Relaxed point defects in SeSr2P2Cd2 (R-3m)

Each is one defect in a periodic cell, named by the atoms that it adds and removes. Nearby atoms may have rearranged, and its site needn't be the most stable one. Unless it was free, the lattice is the bulk crystal's, which may come from another functional.

One Se vacancy (Cd18P18Se8Sr18), relaxed in r2SCAN:
62
Lattice="-2.1871 -6.3136 10.9441 -2.1871 1.2627 -21.8882 15.3096 6.3136 -10.9441" pbc="T T T"
Cd 8.749 5.049 -26.382
P 6.565 3.786 -25.571
P 10.936 3.786 -25.567
Sr 4.376 2.526 -23.717
Sr 8.755 2.522 -23.717
Se 8.754 5.044 -21.887
Sr 6.562 3.788 -20.059
Sr 10.935 3.782 -20.06
P 4.371 2.527 -18.203
P 8.749 2.525 -18.214
Cd 2.186 1.262 -17.394
Cd 6.561 1.264 -17.401
Cd 10.934 1.264 -17.407
Cd 13.12 5.051 -17.398
Cd -2.186 -1.265 -15.435
Cd 2.187 -1.262 -15.429
Cd 4.375 2.526 -15.431
Cd 8.75 2.524 -15.436
P -0.003 -2.53 -14.619
P 2.19 1.268 -14.619
P 6.564 1.261 -14.63
P 10.938 1.261 -14.632
P 13.125 5.052 -14.623
Sr -2.192 -3.791 -12.772
Sr 0.001 0 -12.773
Sr 4.375 -0.002 -12.773
Sr 8.749 -0.001 -12.774
Sr 10.937 3.788 -12.774
Se -2.191 -1.27 -10.944
Se 2.188 -1.263 -10.942
Se 8.748 2.526 -10.946
Sr -0.001 -2.525 -9.114
Sr 2.186 1.264 -9.114
Sr 6.56 1.265 -9.115
Sr 10.935 1.263 -9.115
Sr 13.128 5.054 -9.116
P -2.189 -3.789 -7.265
P -0.003 0.002 -7.256
P 4.372 0.002 -7.259
P 8.746 -0.005 -7.269
P 10.939 3.793 -7.269
Cd 2.185 -1.261 -6.452
Cd 6.56 -1.263 -6.457
Cd 8.749 2.525 -6.46
Cd 13.121 2.528 -6.454
Cd -2.184 -3.788 -4.491
Cd 0.001 -0.001 -4.481
Cd 4.374 -0.001 -4.487
Cd 8.75 0 -4.494
P 2.187 -1.263 -3.674
P 6.564 -1.264 -3.685
Sr 0 -2.52 -1.828
Sr 4.373 -2.525 -1.829
Se -2.183 -3.781 0
Se 2.182 -3.781 -0.001
Se 4.365 0.001 -0.001
Se 8.757 -0.001 0.001
Sr 2.181 -1.259 1.829
Sr 6.559 -1.263 1.829
P 0 -2.523 3.679
P 4.371 -2.523 3.683
Cd 2.187 -3.787 4.494
